Relaxed structures: amorphous Hf56Al30Y14 oxynitride with 22% N

A learned potential made each cell by melting and quenching, and DFT then relaxed it at 0 K.

A cell of the glass, with its volume free (Al12Hf22N14O50Y6), relaxed in r2SCAN+rVV10:
104
Lattice="10.9582 0 0 0 10.9582 0 0 0 10.9582" pbc="T T T"
O 10.056 7.483 0.612
O 4.945 3.727 0.686
Al 6.755 3.972 0.762
O 5.106 8.655 0.897
Al 0.649 6.821 1.032
O 7.404 7.567 0.991
Hf 7.476 0.958 1.067
O 0.386 10.496 1.093
O 0.724 2.432 1.441
Hf 9.811 3.482 1.479
Al 1.892 9.618 1.49
O 8.189 10.091 1.476
O 8.237 4.868 1.622
N 3.225 10.874 1.613
Y 2.923 3.456 1.714
O 9.334 1.522 1.818
Hf 3.752 7.211 1.81
Hf 8.864 6.704 2.046
N 1.837 7.84 2.007
Al 0.033 0.944 2.079
O 6.003 0.206 2.23
O 6.997 2.737 2.157
O 10.957 5.518 2.204
Y 6.576 9.077 2.612
O 3.535 5.58 2.842
Al 4.407 0.571 2.869
N 4.307 2.357 3.267
O 10.017 7.981 3.297
O 10.013 3.489 3.539
O 4.706 7.868 3.515
O 1.793 3.712 3.657
O 7.72 7.156 3.741
O 0.063 0.692 3.816
Al 0.359 4.666 3.834
Hf 6.175 3.015 3.955
O 5.78 4.989 3.988
O 2.247 9.663 4.139
Y 1.056 7.74 4.173
Al 4.32 6.083 4.543
O 7.526 9.8 4.517
O 4.887 10.728 4.461
Hf 9.646 1.9 4.843
Al 7.007 5.958 4.825
O 7.589 1.646 4.861
Hf 3.198 2.976 4.889
Hf 9.004 8.549 4.918
Hf 3.908 9.053 5.184
O 8.123 4.733 5.333
N 0.369 5.826 5.297
O 2.99 7.214 5.356
Hf 1.195 10.855 5.475
O 3.465 4.851 5.624
O 5.156 2.693 5.744
O 5.836 6.868 5.754
N 10.854 9.069 5.758
Hf 6.498 0.12 5.85
N 2.141 1.648 5.89
O 10.358 3.314 6.095
N 10.52 0.844 6.374
Hf 9.674 5.194 6.494
O 5.421 9.354 6.591
N 8.789 7.33 6.652
O 2.882 9.981 6.708
Hf 2.07 5.783 6.8
O 7.922 10.136 7.046
Hf 0.941 2.57 7.335
Hf 6.813 8.006 7.349
Al 4.66 2.463 7.407
Hf 10.623 8.232 7.534
N 5.429 0.791 7.656
O 1.514 7.574 7.771
O 8.294 2.005 7.894
O 3.104 3.102 7.931
Al 4.202 10.298 7.95
Hf 9.462 0.278 7.994
N 0.567 4.668 7.985
O 8.549 4.781 8.258
O 3.32 5.952 8.357
O 6.11 6.414 8.353
O 5.841 3.438 8.498
Al 6.89 4.911 8.777
N 10.546 9.696 8.915
N 10.893 1.757 8.959
Hf 6.761 1.509 9.122
Hf 9.394 3.209 9.249
N 4.596 8.821 9.168
O 3.232 0.221 9.277
O 7.493 8.351 9.286
Hf 2.857 7.639 9.393
Y 4.117 4.429 9.726
Al 0.963 4.815 9.818
O 8.225 0.238 9.891
Y 1.168 0.151 9.975
Hf 6.037 7.405 10.343
O 1.31 6.456 10.41
O 6.568 5.339 10.477
N 7.888 2.839 10.615
O 2.261 3.959 10.62
O 10.421 4.3 10.647
O 5.768 0.728 10.689
O 2.301 9.169 10.705
Y 8.996 9.19 10.672
O 4.066 6.56 10.817
Hf 4.28 10.323 10.855

A cell of the glass, with its volume free (Al11Hf22N14O47Y5), relaxed in r2SCAN+rVV10:
99
Lattice="10.6804 0 0 0 10.6804 0 0 0 10.6804" pbc="T T T"
O 8.082 0.214 0.083
O 10.489 10.04 0.095
Y 8.953 8.492 0.346
Al 5.858 6.406 0.354
O 4.946 4.765 0.496
O 2.533 6.181 0.534
Al 3.023 4.406 0.842
O 0.061 7.223 0.794
O 3.528 1.043 0.864
O 1.088 4.189 0.888
O 7.494 6.833 0.957
Al 5.939 3.454 1.262
Y 1.523 10.679 1.29
Hf 3.456 7.919 1.439
Hf 9.899 3.028 1.549
O 6.127 10.261 1.658
Al 7.8 0.276 1.839
O 0.794 1.933 2.059
O 9.63 4.949 2.149
O 7.026 4.433 2.216
Hf 0.898 5.905 2.164
O 5.158 6.923 2.158
Al 8.104 5.818 2.301
O 8.388 1.864 2.36
N 8.412 9.356 2.419
O 5.579 2.265 2.45
N 3.319 9.565 2.482
Hf 4.532 0.532 2.649
N 3.253 4.243 2.679
Hf 6.488 8.534 2.932
N 2.475 7.086 3.176
O 0.497 9.758 3.191
Hf 1.924 2.813 3.626
N 7.934 7.085 3.649
Hf 4.061 5.861 3.661
O 10.66 6.957 3.71
N 2.937 1.038 3.949
Hf 9.608 8.618 3.872
Y 6.945 2.941 4.053
O 1.04 4.797 4.096
O 5.831 9.966 4.155
Hf 2.201 9.588 4.252
O 10.648 2.516 4.458
O 5.518 7.51 4.715
O 8.315 4.562 4.944
O 5.538 4.797 4.857
Al 1.356 6.535 4.898
O 5.179 2.112 5.347
Hf 7.116 6.226 5.252
Hf 10.192 4.188 5.44
O 7.827 1.638 5.531
O 3.11 5.984 5.568
O 1.362 8.213 5.624
O 9.15 9.581 5.559
O 2.579 3.066 5.652
Al 5.353 9.037 5.719
O 3.76 9.758 5.725
N 1.334 0.167 5.977
Y 9.951 1.049 5.954
Hf 3.147 1.037 6.125
Hf 4.326 3.818 6.223
O 0.208 5.924 6.248
N 7.879 7.259 6.785
O 6.454 10.011 6.801
Hf 6.426 1.495 6.925
Al 3.596 6.727 7.132
N 10.082 3.139 7.266
O 4.962 7.909 7.285
Hf 8.231 9.216 7.345
Hf 1.258 9.31 7.348
N 6.542 3.586 7.545
N 4.211 2.24 7.793
O 4.072 5.149 7.796
Al 10.324 6.239 7.858
O 10.097 10.339 7.88
N 2.574 7.778 8.196
O 2.895 10.434 8.199
N 7.904 1.205 8.415
Hf 8.456 3.39 8.439
Al 7.533 6.662 8.497
O 10.549 7.91 8.454
O 8.887 5.489 8.596
O 0.936 5.568 8.873
Hf 4.204 8.908 8.927
Hf 5.164 4.006 9.067
O 7.772 8.32 9.17
O 5.2 0.064 9.445
Y 0.94 3.505 9.361
O 6.313 5.766 9.386
Hf 3.392 1.296 9.532
Hf 9.813 0.771 9.574
O 1.294 1.311 9.648
Hf 1.377 7.272 9.836
Al 6.716 0.899 9.863
O 3.2 3.4 10.009
N 9.57 2.807 10.224
O 6.201 2.578 10.391
O 4.883 7.803 10.49
O 2.497 8.919 10.572

A cell of the glass, with its volume free (Al12Hf21N13O48Y5), relaxed in r2SCAN+rVV10:
99
Lattice="10.8737 0 0 0 10.8737 0 0 0 10.8737" pbc="T T T"
O 3.786 5.893 0.003
N 5.957 9.839 0.232
Al 5.145 0.649 0.445
O 9.452 5.893 0.434
N 0.79 7.521 0.629
Y 4.962 7.85 0.585
O 0.589 2.17 0.704
O 9.484 0.559 0.783
O 6.579 1.594 0.867
O 8.124 3.723 0.872
Hf 10.262 3.769 0.914
Hf 7.838 10.338 0.981
Hf 7.374 5.608 1.325
Hf 2.462 5.155 1.393
O 3.175 8.735 1.386
O 3.781 0.785 1.452
Hf 9.781 7.606 1.527
O 0.838 9.938 1.611
Hf 0.092 0.886 2.14
O 3.237 3.651 2.326
O 0.546 4.748 2.271
O 5.949 7.025 2.259
N 8.386 8.967 2.431
Hf 7.386 2.55 2.506
O 6.387 4.383 2.521
O 9.592 2.644 2.634
Hf 1.749 8.366 2.75
O 7.692 0.541 2.827
O 2.424 6.467 2.922
Hf 3.603 1.842 3.035
N 8.354 6.385 3.172
Al 7.14 7.85 3.162
O 5.582 2.158 3.431
O 10.84 7.417 3.391
O 1.691 1.289 3.514
N 10.208 0.408 4.141
Hf 0.856 5.438 4.252
O 2.103 9.565 4.307
Hf 8.408 10.137 4.26
Y 6.643 5.134 4.528
Al 9.326 7.18 4.635
Al 1.039 0.099 4.689
O 6.817 8.608 4.688
Hf 9.726 2.349 4.793
O 4.141 0.724 4.867
N 7.736 3.119 4.854
O 0.216 3.682 4.893
Hf 5.903 1.743 5.396
O 2.355 5.464 5.43
O 5.207 6.522 5.38
O 9.587 8.795 5.364
N 7.311 0.216 5.656
O 10.446 6.259 5.7
O 7.933 6.579 6.04
N 5.041 3.608 6.168
Hf 3.324 10.266 6.167
O 1.281 10.792 6.411
Hf 3.967 5.32 6.491
Hf 6.179 7.87 6.561
Al 7.882 3.188 6.739
O 2.498 8.422 6.757
N 9.452 2.064 6.93
Y 0.329 8.716 6.953
Al 9.292 6.071 7.104
N 4.896 9.382 7.173
Hf 8.228 0.48 7.39
O 3.458 0.972 7.515
N 6.698 2.031 7.572
O 8.746 4.468 7.584
N 4.799 6.657 8.05
Al 10.223 3.367 8.102
O 3.21 4.368 8.139
Al 3.524 8.02 8.149
Hf 4.603 2.715 8.193
O 7.273 8.851 8.215
O 9.787 10.04 8.204
O 0.425 4.797 8.329
N 9.838 7.252 8.385
O 0.842 2.299 8.48
Al 2.217 1.177 8.741
Al 8.865 8.672 9.005
Hf 5.727 10.066 9.02
Al 1.833 3.776 9.113
O 1.787 7.666 9.061
O 7.84 0.352 9.485
O 5.625 3.933 9.459
O 5.175 1.068 9.576
O 3.011 2.472 9.634
Al 5.046 5.594 9.583
O 3.88 9.019 9.627
O 1.469 10.709 9.598
Y 10.333 0.841 9.735
Hf 0.322 6.412 9.721
O 9.548 2.972 9.754
Y 7.298 2.56 9.899
O 1.209 4.632 10.636
O 6.404 6.292 10.578
Hf 1.973 9.055 10.679
O 8.939 8.782 10.77

A cell of the glass, with its volume free (Al12Hf22N14O50Y6), relaxed in r2SCAN+rVV10:
104
Lattice="10.9767 0 0 0 10.9767 0 0 0 10.9767" pbc="T T T"
Hf 8.823 5.188 0.031
O 7.559 7.052 0.186
O 9.043 1.656 0.413
O 2.241 4.398 0.539
N 5.098 4.911 0.549
Y 6.83 1.988 0.834
O 10.424 4.199 1.13
Hf 5.8 6.667 1.064
O 1.057 6.71 1.168
Hf 3.913 3.485 1.323
O 9.737 8.322 1.283
Y 9.394 10.636 1.421
O 4.385 8.193 1.536
Al 0.942 5.052 1.574
Al 9.72 2.698 1.715
Hf 1.683 0.56 1.82
O 8.572 5.865 2.024
Al 0.397 7.965 2.096
O 7.399 0.4 2.342
N 1.377 9.498 2.305
N 10.769 1.328 2.407
O 2.462 2.416 2.554
N 8.128 3.178 2.552
O 3.521 0.036 2.671
Al 8.926 7.446 2.656
N 5.152 2.839 2.978
Hf 3.3 8.99 3.111
Al 7.729 4.899 3.175
N 6.035 5.783 3.25
O 1.136 4.726 3.323
O 7.523 8.308 3.288
N 10.448 7.191 3.633
O 9.517 10.153 3.757
Hf 6.981 2.307 3.958
Al 1.592 3.112 4.04
O 5.246 9.407 3.981
Hf 7.492 10.275 4.012
Hf 3.869 1.498 4.066
O 3.756 7.153 4.059
Hf 10.354 1.196 4.477
Hf 5.96 7.479 4.528
O 1.558 1.08 4.551
Hf 4.858 4.521 4.56
O 8.734 4.997 4.634
O 5.899 0.74 4.806
Hf 10.713 5.403 4.827
O 10.948 3.149 4.879
O 8.371 1.2 5.012
N 3.179 3.279 4.997
O 2.295 9.185 5.146
Y 10.899 8.686 5.229
N 6.436 3.612 5.459
O 3.705 0.467 5.839
O 1.008 6.667 5.795
O 7.123 9.532 5.848
Hf 2.952 7.24 5.975
Hf 5.121 10.014 6.046
O 10.767 0.003 6.103
N 7.105 6.738 6.068
O 4.112 5.502 6.281
N 4.842 8.109 6.337
Hf 1.846 10.931 6.346
Hf 7.835 4.886 6.562
O 9.861 5.326 6.9
Al 7.792 8.216 6.874
O 9.488 8.571 6.864
Y 6.745 1.593 7.078
Y 3.258 3.585 7.296
O 1.08 9.401 7.522
O 8.145 3.06 7.636
O 5.397 10.825 7.884
O 8.204 10.88 7.91
O 2.32 1.007 8.026
O 3.131 7.547 7.992
Hf 5.187 6.919 8.084
Hf 10.113 10.292 8.101
O 4.97 2.602 8.199
O 6.447 5.268 8.232
O 6.864 8.342 8.384
Al 10.453 5.552 8.578
N 10.541 1.113 8.985
O 1.849 3.32 9.004
O 3.87 5.034 9.005
N 1.092 6.127 9.115
Hf 1.467 8.122 9.105
Al 1.214 1.702 9.332
Hf 6.859 10.18 9.336
Hf 8.938 2.371 9.374
Y 4.051 0.817 9.467
O 9.957 4.103 9.507
O 6.979 1.285 9.636
Hf 5.651 4.039 9.631
O 9.326 6.568 9.566
O 10.506 8.918 9.61
Al 2.219 4.895 9.772
O 5.025 7.43 10.116
O 2.645 9.185 10.274
N 7.505 3.791 10.543
Al 9.052 8.096 10.498
O 5.197 10.25 10.564
O 8.254 9.712 10.658
Al 4.213 8.804 10.844
O 2.001 1.082 10.858
O 4.718 2.355 10.919

A cell of the glass, with its volume free (Al11Hf22N14O47Y5), relaxed in r2SCAN+rVV10:
99
Lattice="10.8682 0 0 0 10.8682 0 0 0 10.8682" pbc="T T T"
O 10.52 2.246 0.009
O 2.937 9.624 0.164
O 1.391 7.528 0.269
Hf 5.771 7.437 0.469
O 3.409 1.792 0.554
Al 7.38 5.01 0.68
Hf 4.258 0.011 0.923
O 10.854 9.677 1.088
O 6.001 1.143 1.278
Hf 10.515 3.92 1.302
Y 2.534 5.718 1.271
Hf 10.455 0.797 1.353
O 7.053 3.459 1.413
N 8.457 0.176 1.596
N 6.229 9.264 1.642
O 4.088 4.049 1.768
O 4.237 7.361 1.927
Al 2.629 2.491 1.984
O 1.482 3.834 2.138
N 6.85 6.007 2.145
Y 1.808 8.909 2.081
O 1.393 1.032 2.226
O 9.116 7.837 2.268
Hf 7.552 1.86 2.547
N 9.706 2.408 2.569
Hf 8.077 9.377 2.709
O 3.638 10.039 2.739
O 9.94 5.242 2.789
Hf 5.543 4.55 3.035
N 1.717 6.756 3.139
Hf 5.075 8.795 3.316
O 3.371 1.738 3.381
Hf 8.334 6.43 3.504
N 6.107 2.761 3.873
Al 0.307 5.829 3.925
O 0.897 9.948 3.922
Al 1.909 0.612 3.977
O 7.015 8.065 4.234
Al 10.012 2.287 4.394
O 4.492 5.433 4.467
O 8.976 9.804 4.458
O 5.967 10.553 4.46
O 8.367 1.568 4.648
Hf 4.709 1.397 4.807
O 0.855 1.94 4.827
Hf 2.77 6.554 4.821
O 4.279 7.957 5.012
O 1.381 4.907 5.101
N 10.042 6.812 5.077
N 7.535 5.219 5.158
O 3.122 0.045 5.308
Hf 10.644 8.92 5.344
Hf 7.419 3.153 5.54
O 9.65 3.64 5.485
O 3.428 2.885 5.623
Al 1.701 3.251 5.712
O 1.775 8.034 5.75
Y 5.917 6.624 5.919
Hf 7.385 9.795 5.914
Al 2.519 9.578 6.304
O 5.664 2.3 6.429
Hf 9.369 5.405 6.43
O 0.87 10.158 6.628
N 9.213 9.32 6.964
N 6.573 8.361 7.141
O 4.929 5.321 7.435
O 6.553 0.043 7.471
O 7.704 3.003 7.537
O 2.009 3.504 7.468
Hf 4.089 3.475 7.465
O 3.383 9.367 7.839
O 10.363 1.53 7.875
O 8.322 6.311 8.019
Al 6.507 1.722 8.092
Hf 10.444 10.512 8.124
N 10.357 4.733 8.228
O 1.905 6.694 8.406
Hf 8.26 8.302 8.558
Hf 5.347 9.254 8.558
O 4.979 2.332 8.79
Hf 1.448 4.888 8.871
Y 9.268 2.773 9.066
Al 4.775 5.779 9.184
O 0.709 9.336 9.313
Al 9.425 5.78 9.384
O 3.518 4.508 9.459
Hf 2.495 8.314 9.463
O 9.023 10.117 9.643
O 7.37 1.601 9.719
N 4.422 7.525 9.68
N 6.841 8.671 9.949
O 9.624 7.407 9.96
O 5.251 10.719 10.008
N 6.056 5.405 10.414
Al 10.772 8.507 10.676
Hf 7.25 10.649 10.744
O 8.971 4.751 10.786
O 0.879 4.897 10.779
Y 5.233 2.98 10.852

A cell of the glass, with its volume free (Al12Hf21N13O48Y5), relaxed in r2SCAN+rVV10:
99
Lattice="10.7524 0 0 0 10.7524 0 0 0 10.7524" pbc="T T T"
O 7.881 6.787 0.024
Al 8.191 0.855 0.106
Hf 7.415 4.523 0.302
N 4.854 9.572 0.421
N 4.015 1.817 0.486
O 8.991 9.783 0.474
Hf 2.889 9.06 0.687
Y 7.112 8.661 0.787
Hf 2.64 5.819 0.896
Y 9.921 6.341 0.874
O 1.871 3.827 1.104
O 9.662 1.25 1.322
Hf 5.216 0.565 1.482
Hf 0.757 2.1 1.51
N 1.391 10.735 1.537
O 5.848 4.305 1.649
O 7.179 0.691 1.659
Hf 4.002 3.287 1.88
O 8.354 4.811 2.138
O 2.181 7.667 2.098
Hf 10.165 10.058 2.241
O 6.14 7.399 2.4
N 9.758 8.02 2.636
O 0.247 5.705 2.837
O 10.461 3.263 2.869
N 3.297 5.104 2.861
O 4.151 10.043 2.906
O 4.905 1.928 3.085
Y 8.484 1.973 3.131
N 2.224 2.258 3.134
Hf 6.391 5.54 3.257
Hf 2.505 0.293 3.497
Hf 1.526 4.123 3.616
Al 9.495 4.761 3.663
Hf 0.903 7.528 3.698
N 9.414 0.106 3.945
Hf 5.298 8.571 3.91
O 1.059 9.567 3.897
N 8.093 5.923 4.341
Hf 8.6 7.874 4.332
N 7.104 9.213 4.356
O 6.031 4.007 4.495
Al 3.561 5.631 4.617
O 7.018 1.414 4.678
Al 5.554 2.328 4.703
O 8.867 3.453 4.846
N 4.927 6.759 4.896
O 2.025 6.504 5.053
O 0.182 4.704 5.202
Al 7.772 10.697 5.257
O 2.749 4.131 5.394
O 2.29 0.308 5.533
O 10.277 8.018 5.477
Hf 0.14 10.498 5.628
O 4.663 9.293 5.719
O 0.351 1.784 5.817
O 4.457 1.581 5.856
Al 10.282 3.296 6.148
Hf 7.647 4.652 6.132
Al 4.406 7.675 6.538
O 9.042 10.367 6.47
Al 4.995 0.051 6.58
Hf 2.427 2.208 6.559
Al 1.494 5.296 6.574
O 6.695 10.717 6.848
O 6.026 4.173 7.072
N 8.314 6.367 7.054
Al 9.839 7.409 7.179
O 8.996 3.521 7.374
O 0.984 3.666 7.368
O 2.963 8.324 7.352
O 0.705 9.841 7.443
O 0.552 6.541 7.595
O 2.958 5.772 7.652
O 5.382 6.862 7.774
O 3.679 3.173 7.909
Al 2.478 9.978 7.935
O 2.084 1.056 8.232
O 4.287 10.452 8.163
Hf 4.693 4.879 8.34
Hf 8.067 10.194 8.266
O 9.118 8.43 8.468
Hf 7.244 6.904 8.678
Hf 2.046 7.253 8.871
N 9.162 0.917 9.116
O 6.608 8.779 9.141
Hf 9.546 2.953 9.23
O 6.401 5.183 9.482
Al 5.362 10.037 9.484
Y 0.334 10.734 9.617
Y 2.663 2.75 9.717
N 1.994 9.225 9.656
O 6.727 0.335 9.857
O 0.525 2.244 10.181
O 9.371 4.681 10.266
O 3.764 4.628 10.35
O 1.027 6.338 10.524
O 3.454 7.235 10.484
O 7.907 2.673 10.563
